Relaxed surfaces of NiAl3Pd3Hg2 (I4mm)

Miller indices refer to the conventional cell with roughly a = 3.0 Å, c = 30.2 Å. A slab's termination, or an adsorbate's site, needn't be the most stable one. Unless it was free, the lattice is the bulk crystal's, which may come from another functional.

A (001) slab (3 Al, 2 Hg, 1 Ni and 3 Pd atoms), relaxed in r2SCAN with the first 5 atoms held:
9
Lattice="2.9823 0 0 0 2.9823 0 0 0 27.3439" pbc="T T F"
Hg 0 0 5.844
Pd 1.491 1.491 7.963
Al 0 0 9.462
Ni 1.491 1.491 10.846
Al 0 0 12.207
Pd 1.491 1.491 13.774
Al 0 0 15.385
Pd 1.491 1.491 16.867
Hg 0 0 19.018

A (001) slab with H added as an adsorbate (15 Al, 1 H, 10 Hg, 5 Ni and 15 Pd atoms), relaxed in r2SCAN with the first 20 atoms held:
46
Lattice="2.9823 5.9646 0 -5.9646 2.9823 0 0 0 27.3439" pbc="T T F"
Hg 0 0 5.837
Hg -2.982 2.982 5.837
Hg 0 2.982 5.837
Hg -2.982 5.965 5.837
Hg 0 5.965 5.837
Pd -1.491 1.491 7.975
Pd -4.473 4.473 7.975
Pd -1.491 4.473 7.975
Pd 1.491 4.473 7.975
Pd -1.491 7.456 7.975
Al 0 0 9.46
Al -2.982 2.982 9.46
Al 0 2.982 9.46
Al -2.982 5.965 9.46
Al 0 5.965 9.46
Pd -1.491 1.491 11.052
Pd -4.473 4.473 11.052
Pd -1.491 4.473 11.052
Pd 1.491 4.473 11.052
Pd -1.491 7.456 11.052
Al -2.977 2.978 12.631
Al 0 2.982 12.642
Al -2.987 5.969 12.631
Al 0.002 5.966 12.633
Al 2.981 5.963 12.633
Ni -1.483 1.482 14.016
Ni -4.467 4.46 13.983
Ni -1.497 4.486 13.983
Ni 1.483 4.483 14.016
Ni -1.491 7.456 13.99
Al -5.951 2.995 15.401
Al -2.971 2.988 15.383
Al 0 2.982 15.401
Al -2.994 5.959 15.383
Al -0.013 5.952 15.401
Pd -1.491 7.456 16.812
Pd -1.489 1.447 16.903
Pd -1.505 4.449 16.883
Pd -4.459 4.498 16.883
Pd 1.489 4.518 16.903
H 1.491 5.965 17.913
Hg -3.132 2.823 18.921
Hg -2.833 6.123 18.921
Hg 0 2.982 18.958
Hg 0.045 0.113 20.201
Hg -0.045 5.851 20.201

A (001) slab with H added as an adsorbate (15 Al, 1 H, 10 Hg, 5 Ni and 15 Pd atoms), relaxed in r2SCAN with the first 25 atoms held:
46
Lattice="2.9823 5.9646 0 -5.9646 2.9823 0 0 0 27.3439" pbc="T T F"
Hg 0 0 5.844
Hg -2.982 2.982 5.844
Hg 0 2.982 5.844
Hg -2.982 5.965 5.844
Hg 0 5.965 5.844
Pd -1.491 1.491 7.963
Pd -4.473 4.473 7.963
Pd -1.491 4.473 7.963
Pd 1.491 4.473 7.963
Pd -1.491 7.456 7.963
Al 0 0 9.462
Al -2.982 2.982 9.462
Al 0 2.982 9.462
Al -2.982 5.965 9.462
Al 0 5.965 9.462
Ni -1.491 1.491 10.846
Ni -4.473 4.473 10.846
Ni -1.491 4.473 10.846
Ni 1.491 4.473 10.846
Ni -1.491 7.456 10.846
Al 0 0 12.207
Al -2.982 2.982 12.207
Al 0 2.982 12.207
Al -2.982 5.965 12.207
Al 0 5.965 12.207
Pd -1.484 1.485 13.819
Pd -4.469 4.47 13.758
Pd -1.495 4.477 13.758
Pd 1.484 4.48 13.819
Pd -1.491 7.456 13.786
Al -5.944 2.999 15.407
Al -2.973 2.999 15.39
Al 0 2.982 15.41
Al -2.991 5.948 15.39
Al -0.021 5.947 15.407
Pd -1.491 7.456 16.802
Pd -1.492 1.45 16.888
Pd -1.502 4.446 16.888
Pd -4.463 4.501 16.888
Pd 1.492 4.515 16.888
H 1.491 5.965 17.877
Hg -3.121 2.817 18.949
Hg -2.843 6.13 18.949
Hg 0 2.982 18.993
Hg 0.043 0.113 20.187
Hg -0.043 5.852 20.187

A (001) slab with H added as an adsorbate (15 Al, 1 H, 10 Hg, 5 Ni and 15 Pd atoms), relaxed in r2SCAN with the first 20 atoms held:
46
Lattice="2.9823 5.9646 0 -5.9646 2.9823 0 0 0 27.3439" pbc="T T F"
Hg 0 0 5.837
Hg -2.982 2.982 5.837
Hg 0 2.982 5.837
Hg -2.982 5.965 5.837
Hg 0 5.965 5.837
Pd -1.491 1.491 7.975
Pd -4.473 4.473 7.975
Pd -1.491 4.473 7.975
Pd 1.491 4.473 7.975
Pd -1.491 7.456 7.975
Al 0 0 9.46
Al -2.982 2.982 9.46
Al 0 2.982 9.46
Al -2.982 5.965 9.46
Al 0 5.965 9.46
Pd -1.491 1.491 11.052
Pd -4.473 4.473 11.052
Pd -1.491 4.473 11.052
Pd 1.491 4.473 11.052
Pd -1.491 7.456 11.052
Al 0 0 12.63
Al -2.982 2.976 12.64
Al 0.006 2.983 12.64
Al -2.988 5.964 12.64
Al -0.001 5.971 12.64
Ni -1.473 1.491 14.006
Ni -4.473 4.456 14.006
Ni -1.491 4.473 13.96
Ni 1.491 4.491 14.006
Ni -1.509 7.456 14.006
Al 0 0 15.397
Al -2.967 2.966 15.395
Al 0.016 2.997 15.395
Al -2.998 5.949 15.395
Al -0.015 5.98 15.395
Pd -1.457 1.474 16.892
Pd -4.49 4.44 16.892
Pd -1.491 4.473 16.853
Pd 1.508 4.507 16.892
Pd -1.525 7.473 16.892
Hg -2.936 2.963 18.99
Hg 0.019 3.028 18.99
Hg -3.001 5.919 18.99
Hg -0.046 5.984 18.99
Hg 0 0 19.07
H 0 0 20.76

A (001) slab (15 Al, 10 Hg, 5 Ni and 15 Pd atoms), relaxed in r2SCAN with the first 25 atoms held:
45
Lattice="2.9823 5.9646 0 -5.9646 2.9823 0 0 0 27.3439" pbc="T T F"
Hg 0 0 5.844
Hg -2.982 2.982 5.844
Hg 0 2.982 5.844
Hg -2.982 5.965 5.844
Hg 0 5.965 5.844
Pd -1.491 1.491 7.963
Pd -4.473 4.473 7.963
Pd -1.491 4.473 7.963
Pd 1.491 4.473 7.963
Pd -1.491 7.456 7.963
Al 0 0 9.462
Al -2.982 2.982 9.462
Al 0 2.982 9.462
Al -2.982 5.965 9.462
Al 0 5.965 9.462
Ni -1.491 1.491 10.846
Ni -4.473 4.473 10.846
Ni -1.491 4.473 10.846
Ni 1.491 4.473 10.846
Ni -1.491 7.456 10.846
Al 0 0 12.207
Al -2.982 2.982 12.207
Al 0 2.982 12.207
Al -2.982 5.965 12.207
Al 0 5.965 12.207
Pd -1.491 1.491 13.775
Pd -4.473 4.473 13.774
Pd -1.491 4.474 13.774
Pd 1.491 4.473 13.775
Pd -1.491 7.456 13.774
Al -5.964 2.982 15.395
Al -2.983 2.983 15.396
Al 0 2.982 15.395
Al -2.982 5.964 15.396
Al -0.001 5.965 15.395
Pd -1.493 1.49 16.869
Pd -4.475 4.474 16.874
Pd -1.49 4.473 16.874
Pd 1.493 4.475 16.869
Pd -1.491 7.456 16.871
Hg -2.982 2.981 19.047
Hg 0 2.982 19.046
Hg -2.983 5.966 19.047
Hg 0 0 19.058
Hg 0 5.964 19.058

A (001) slab with O added as an adsorbate (15 Al, 10 Hg, 5 Ni, 1 O and 15 Pd atoms), relaxed in r2SCAN with the first 20 atoms held:
46
Lattice="2.9823 5.9646 0 -5.9646 2.9823 0 0 0 27.3439" pbc="T T F"
Hg 0 0 5.837
Hg -2.982 2.982 5.837
Hg 0 2.982 5.837
Hg -2.982 5.965 5.837
Hg 0 5.965 5.837
Pd -1.491 1.491 7.975
Pd -4.473 4.473 7.975
Pd -1.491 4.473 7.975
Pd 1.491 4.473 7.975
Pd -1.491 7.456 7.975
Al 0 0 9.46
Al -2.982 2.982 9.46
Al 0 2.982 9.46
Al -2.982 5.965 9.46
Al 0 5.965 9.46
Pd -1.491 1.491 11.052
Pd -4.473 4.473 11.052
Pd -1.491 4.473 11.052
Pd 1.491 4.473 11.052
Pd -1.491 7.456 11.052
Al -2.982 2.982 12.624
Al 0.002 2.983 12.627
Al -2.983 5.967 12.627
Al 0 5.962 12.627
Al 2.98 5.964 12.627
Ni -1.494 1.496 13.997
Ni -4.47 4.467 13.997
Ni -1.497 4.471 13.997
Ni 1.491 4.474 14.029
Ni -1.486 7.459 13.997
Al -2.982 2.982 15.391
Al 0.001 2.984 15.373
Al -2.984 5.965 15.374
Al 0.001 5.963 15.373
Al 2.982 5.963 15.374
Pd -1.486 1.506 16.827
Pd -4.478 4.457 16.829
Pd -1.507 4.478 16.828
Pd 1.491 4.473 16.818
Pd -1.475 7.45 16.829
Hg -5.619 2.986 18.934
Hg -0.348 2.972 18.933
Hg -2.974 5.611 18.937
Hg -0.005 6.305 18.931
O 1.491 4.468 19.16
Hg -2.984 2.973 20.443

A (001) slab with O added as an adsorbate (15 Al, 10 Hg, 5 Ni, 1 O and 15 Pd atoms), relaxed in r2SCAN with the first 25 atoms held:
46
Lattice="2.9823 5.9646 0 -5.9646 2.9823 0 0 0 27.3439" pbc="T T F"
Hg 0 0 5.844
Hg -2.982 2.982 5.844
Hg 0 2.982 5.844
Hg -2.982 5.965 5.844
Hg 0 5.965 5.844
Pd -1.491 1.491 7.963
Pd -4.473 4.473 7.963
Pd -1.491 4.473 7.963
Pd 1.491 4.473 7.963
Pd -1.491 7.456 7.963
Al 0 0 9.462
Al -2.982 2.982 9.462
Al 0 2.982 9.462
Al -2.982 5.965 9.462
Al 0 5.965 9.462
Ni -1.491 1.491 10.846
Ni -4.473 4.473 10.846
Ni -1.491 4.473 10.846
Ni 1.491 4.473 10.846
Ni -1.491 7.456 10.846
Al 0 0 12.207
Al -2.982 2.982 12.207
Al 0 2.982 12.207
Al -2.982 5.965 12.207
Al 0 5.965 12.207
Pd -1.491 1.491 13.801
Pd -4.463 4.468 13.796
Pd -1.486 4.484 13.796
Pd 1.486 4.463 13.796
Pd -1.501 7.461 13.796
Al -2.977 2.981 15.386
Al -0.002 2.977 15.386
Al -2.982 5.965 15.415
Al 0.002 5.97 15.386
Al 2.977 5.966 15.386
Pd -1.491 1.491 16.828
Pd -4.461 4.469 16.841
Pd -1.487 4.485 16.841
Pd 1.487 4.461 16.841
Pd -1.503 7.46 16.841
Hg 0.288 2.995 18.938
Hg -2.995 3.27 18.938
Hg -0.288 5.951 18.938
Hg -2.969 8.659 18.938
O -1.491 1.491 19.342
Hg -2.982 5.965 20.288

A (001) slab with O added as an adsorbate (15 Al, 10 Hg, 5 Ni, 1 O and 15 Pd atoms), relaxed in r2SCAN with the first 20 atoms held:
46
Lattice="2.9823 5.9646 0 -5.9646 2.9823 0 0 0 27.3439" pbc="T T F"
Hg 0 0 5.837
Hg -2.982 2.982 5.837
Hg 0 2.982 5.837
Hg -2.982 5.965 5.837
Hg 0 5.965 5.837
Pd -1.491 1.491 7.975
Pd -4.473 4.473 7.975
Pd -1.491 4.473 7.975
Pd 1.491 4.473 7.975
Pd -1.491 7.456 7.975
Al 0 0 9.46
Al -2.982 2.982 9.46
Al 0 2.982 9.46
Al -2.982 5.965 9.46
Al 0 5.965 9.46
Pd -1.491 1.491 11.052
Pd -4.473 4.473 11.052
Pd -1.491 4.473 11.052
Pd 1.491 4.473 11.052
Pd -1.491 7.456 11.052
Al -2.982 2.982 12.631
Al 0.003 2.985 12.634
Al -2.982 5.963 12.637
Al -0.001 5.966 12.637
Al 2.98 5.962 12.634
Ni -1.486 1.499 13.987
Ni -4.478 4.466 13.987
Ni -1.485 4.47 13.983
Ni 1.491 4.473 14.007
Ni -1.497 7.459 13.983
Al -2.982 2.982 15.38
Al 0.012 2.989 15.395
Al -2.975 5.957 15.391
Al -0.007 5.972 15.391
Al 2.97 5.958 15.395
Pd -1.497 1.496 16.848
Pd -4.468 4.468 16.848
Pd -1.464 4.46 16.877
Pd 1.491 4.473 16.908
Pd -1.519 7.469 16.877
Hg 0.022 3.116 18.943
Hg -3.005 8.814 18.943
Hg -2.982 2.982 18.962
Hg -2.966 5.875 19.011
Hg -0.016 6.055 19.011
O 0 1.491 20.268

A (001) slab (15 Al, 10 Hg, 5 Ni and 15 Pd atoms), relaxed in r2SCAN with the first 20 atoms held:
45
Lattice="2.9823 5.9646 0 -5.9646 2.9823 0 0 0 27.3439" pbc="T T F"
Hg 0 0 5.837
Hg -2.982 2.982 5.837
Hg 0 2.982 5.837
Hg -2.982 5.965 5.837
Hg 0 5.965 5.837
Pd -1.491 1.491 7.975
Pd -4.473 4.473 7.975
Pd -1.491 4.473 7.975
Pd 1.491 4.473 7.975
Pd -1.491 7.456 7.975
Al 0 0 9.46
Al -2.982 2.982 9.46
Al 0 2.982 9.46
Al -2.982 5.965 9.46
Al 0 5.965 9.46
Pd -1.491 1.491 11.052
Pd -4.473 4.473 11.052
Pd -1.491 4.473 11.052
Pd 1.491 4.473 11.052
Pd -1.491 7.456 11.052
Al 0 0 12.631
Al -2.982 2.982 12.631
Al 0 2.982 12.631
Al -2.982 5.965 12.631
Al 0 5.964 12.631
Ni -1.492 1.494 13.983
Ni -4.472 4.472 13.983
Ni -1.493 4.472 13.983
Ni 1.491 4.474 13.984
Ni -1.489 7.458 13.983
Al -2.982 2.982 15.387
Al 0.001 2.982 15.384
Al -2.983 5.965 15.384
Al 0.001 5.963 15.384
Al 2.981 5.963 15.384
Pd -1.49 1.492 16.875
Pd -4.475 4.471 16.875
Pd -1.493 4.474 16.875
Pd 1.491 4.473 16.879
Pd -1.49 7.453 16.875
Hg -2.983 2.979 19.046
Hg -0.004 2.981 19.01
Hg -2.984 5.958 19.01
Hg 0.001 5.965 19.01
Hg -2.98 8.943 19.01
